Relaxed surfaces of OsIr2 (Immm)

Miller indices refer to the conventional cell with roughly a = 2.7 Å, b = 8.1 Å, c = 3.8 Å. A slab's termination, or an adsorbate's site, needn't be the most stable one. Unless it was free, the lattice is the bulk crystal's, which may come from another functional.

A (101) slab (8 Ir and 4 Os atoms), relaxed in RPBE:
12
Lattice="4.7455 0 0 -2.3727 4.1178 0 0 0 21.0923" pbc="T T F"
Ir 2.378 1.358 7.237
Ir 0.005 2.76 7.237
Os 4.733 0 7.284
Os 3.17 0 9.4
Ir 0.792 1.35 9.44
Ir -1.581 2.768 9.44
Os 1.572 0 11.692
Ir 3.95 1.35 11.653
Ir 1.577 2.768 11.653
Os 0.01 0 13.808
Ir 2.364 1.358 13.856
Ir -0.008 2.76 13.856

A (101) slab with N added as an adsorbate (24 Ir, 1 N and 12 Os atoms), relaxed in RPBE with the first 18 atoms held:
37
Lattice="-7.1182 4.1178 0 -7.1182 -4.1178 0 0 0 21.0923" pbc="T T F"
Ir -11.859 -1.358 5.987
Ir -7.113 -1.358 5.987
Ir -2.368 -1.358 5.987
Os -9.504 0 6.034
Os -4.758 0 6.034
Os -0.013 0 6.034
Ir -11.859 1.358 5.987
Ir -7.113 1.358 5.987
Ir -2.368 1.358 5.987
Os -11.066 0 8.15
Os -6.321 0 8.15
Os -1.575 0 8.15
Ir -6.326 -2.768 8.19
Ir -8.699 -1.35 8.19
Ir -3.953 -1.35 8.19
Ir -8.699 1.35 8.19
Ir -3.953 1.35 8.19
Ir -6.326 2.768 8.19
Ir -5.544 -1.356 10.347
Ir -7.91 -2.751 10.415
Ir -10.294 -1.349 10.399
Ir -5.542 1.324 10.411
Ir -10.307 1.354 10.418
Ir -7.915 2.772 10.383
Os -12.663 0.032 10.461
Os -7.896 -0.02 10.457
Os -3.199 -0.014 10.451
Os -7.145 4.059 12.544
Ir -11.889 -1.352 12.621
Os -9.465 0.007 12.566
Os -4.702 0.092 12.615
Ir -7.148 1.401 12.598
Ir -2.369 1.354 12.625
Ir -9.443 2.758 12.596
Ir -7.187 -1.369 12.676
Ir -11.814 1.315 12.675
N -5.485 -1.297 13.692

A (101) slab with N added as an adsorbate (24 Ir, 1 N and 12 Os atoms), relaxed in RPBE with the first 18 atoms held:
37
Lattice="-7.1182 4.1178 0 -7.1182 -4.1178 0 0 0 21.0923" pbc="T T F"
Ir -11.859 -1.358 5.987
Ir -7.113 -1.358 5.987
Ir -2.368 -1.358 5.987
Os -9.504 0 6.034
Os -4.758 0 6.034
Os -0.013 0 6.034
Ir -11.859 1.358 5.987
Ir -7.113 1.358 5.987
Ir -2.368 1.358 5.987
Os -11.066 0 8.15
Os -6.321 0 8.15
Os -1.575 0 8.15
Ir -6.326 -2.768 8.19
Ir -8.699 -1.35 8.19
Ir -3.953 -1.35 8.19
Ir -8.699 1.35 8.19
Ir -3.953 1.35 8.19
Ir -6.326 2.768 8.19
Ir -7.911 -2.749 10.413
Ir -10.266 -1.341 10.414
Ir -5.559 -1.344 10.418
Os -12.662 0 10.436
Os -7.914 0 10.365
Os -3.169 0 10.43
Ir -10.266 1.341 10.414
Ir -5.559 1.344 10.418
Ir -7.911 2.749 10.413
Os -4.678 0 12.548
Ir -11.873 -1.364 12.619
Ir -2.405 -1.321 12.596
Os -14.228 0 12.565
Os -9.569 0 12.617
Ir -2.405 1.321 12.596
Ir -11.873 1.364 12.619
Ir -7.098 -1.416 12.676
Ir -7.098 1.416 12.676
N -8.005 0 13.723

A (101) slab with O added as an adsorbate (24 Ir, 1 O and 12 Os atoms), relaxed in RPBE with the first 18 atoms held:
37
Lattice="-7.1182 4.1178 0 -7.1182 -4.1178 0 0 0 21.0923" pbc="T T F"
Ir -11.859 -1.358 5.987
Ir -7.113 -1.358 5.987
Ir -2.368 -1.358 5.987
Os -9.504 0 6.034
Os -4.758 0 6.034
Os -0.013 0 6.034
Ir -11.859 1.358 5.987
Ir -7.113 1.358 5.987
Ir -2.368 1.358 5.987
Os -11.066 0 8.15
Os -6.321 0 8.15
Os -1.575 0 8.15
Ir -6.326 -2.768 8.19
Ir -8.699 -1.35 8.19
Ir -3.953 -1.35 8.19
Ir -8.699 1.35 8.19
Ir -3.953 1.35 8.19
Ir -6.326 2.768 8.19
Ir -7.921 -2.767 10.391
Ir -5.535 -1.367 10.418
Ir -10.289 -1.321 10.418
Os -12.645 0.015 10.45
Ir -5.541 1.346 10.38
Ir -10.289 1.358 10.358
Ir -7.932 2.766 10.411
Os -7.946 0.017 10.457
Os -3.173 -0.034 10.463
Os -4.763 0.037 12.547
Ir -7.124 -1.347 12.612
Os -9.446 -0.092 12.622
Os -14.214 -0.006 12.557
Ir -7.081 1.363 12.602
Ir -2.397 1.364 12.608
Ir -4.776 2.729 12.6
Ir -4.825 -2.751 12.675
Ir -2.321 -1.299 12.676
O -10.215 1.272 13.841

A (101) slab with O added as an adsorbate (24 Ir, 1 O and 12 Os atoms), relaxed in RPBE with the first 18 atoms held:
37
Lattice="-7.1182 4.1178 0 -7.1182 -4.1178 0 0 0 21.0923" pbc="T T F"
Ir -11.859 -1.358 5.987
Ir -7.113 -1.358 5.987
Ir -2.368 -1.358 5.987
Os -9.504 0 6.034
Os -4.758 0 6.034
Os -0.013 0 6.034
Ir -11.859 1.358 5.987
Ir -7.113 1.358 5.987
Ir -2.368 1.358 5.987
Os -11.066 0 8.15
Os -6.321 0 8.15
Os -1.575 0 8.15
Ir -6.326 -2.768 8.19
Ir -8.699 -1.35 8.19
Ir -3.953 -1.35 8.19
Ir -8.699 1.35 8.19
Ir -3.953 1.35 8.19
Ir -6.326 2.768 8.19
Ir -7.914 -2.763 10.402
Ir -5.524 -1.364 10.417
Ir -10.273 -1.338 10.401
Os -12.655 0 10.434
Os -7.9 0 10.395
Ir -10.273 1.338 10.401
Ir -5.524 1.364 10.417
Ir -7.914 2.763 10.402
Os -3.179 0 10.453
Os -0.045 0 12.545
Ir -7.145 -1.348 12.588
Ir -2.363 -1.326 12.612
Os -9.472 0 12.635
Os -4.744 0 12.555
Ir -7.145 1.348 12.588
Ir -2.363 1.326 12.612
Ir -4.777 -2.728 12.675
Ir -4.777 2.728 12.675
O -10.98 0 13.961

A (101) slab with O added as an adsorbate (24 Ir, 1 O and 12 Os atoms), relaxed in RPBE with the first 18 atoms held:
37
Lattice="-7.1182 4.1178 0 -7.1182 -4.1178 0 0 0 21.0923" pbc="T T F"
Ir -11.859 -1.358 5.987
Ir -7.113 -1.358 5.987
Ir -2.368 -1.358 5.987
Os -9.504 0 6.034
Os -4.758 0 6.034
Os -0.013 0 6.034
Ir -11.859 1.358 5.987
Ir -7.113 1.358 5.987
Ir -2.368 1.358 5.987
Os -11.066 0 8.15
Os -6.321 0 8.15
Os -1.575 0 8.15
Ir -6.326 -2.768 8.19
Ir -8.699 -1.35 8.19
Ir -3.953 -1.35 8.19
Ir -8.699 1.35 8.19
Ir -3.953 1.35 8.19
Ir -6.326 2.768 8.19
Ir -7.936 -2.771 10.423
Ir -10.284 -1.363 10.408
Ir -5.523 -1.341 10.417
Os -12.66 0 10.421
Os -7.916 0 10.427
Os -3.169 0 10.379
Ir -5.523 1.341 10.417
Ir -10.284 1.363 10.408
Ir -7.936 2.771 10.423
Os -14.184 0 12.547
Ir -7.119 -1.362 12.605
Ir -11.886 -1.325 12.598
Os -9.479 0 12.554
Os -4.809 0 12.624
Ir -11.886 1.325 12.598
Ir -7.119 1.362 12.605
Ir -9.472 -2.714 12.669
Ir -9.472 2.714 12.669
O -3.302 0 13.911

A (101) slab with O added as an adsorbate (24 Ir, 1 O and 12 Os atoms), relaxed in RPBE with the first 18 atoms held:
37
Lattice="-7.1182 4.1178 0 -7.1182 -4.1178 0 0 0 21.0923" pbc="T T F"
Ir -11.859 -1.358 5.987
Ir -7.113 -1.358 5.987
Ir -2.368 -1.358 5.987
Os -9.504 0 6.034
Os -4.758 0 6.034
Os -0.013 0 6.034
Ir -11.859 1.358 5.987
Ir -7.113 1.358 5.987
Ir -2.368 1.358 5.987
Os -11.066 0 8.15
Os -6.321 0 8.15
Os -1.575 0 8.15
Ir -6.326 -2.768 8.19
Ir -8.699 -1.35 8.19
Ir -3.953 -1.35 8.19
Ir -8.699 1.35 8.19
Ir -3.953 1.35 8.19
Ir -6.326 2.768 8.19
Ir -7.922 -2.755 10.399
Ir -5.539 -1.353 10.399
Ir -10.267 -1.329 10.399
Os -12.632 0 10.435
Os -7.941 0 10.412
Os -3.163 0 10.447
Ir -10.267 1.329 10.399
Ir -5.539 1.353 10.399
Ir -7.922 2.755 10.399
Os -14.215 0 12.544
Os -4.732 0 12.541
Ir -4.774 -2.753 12.599
Ir -7.097 -1.374 12.594
Ir -2.371 -1.332 12.601
Ir -2.371 1.332 12.601
Ir -7.097 1.374 12.594
Ir -4.774 2.753 12.599
Os -9.482 0 13.009
O -9.442 0 14.715
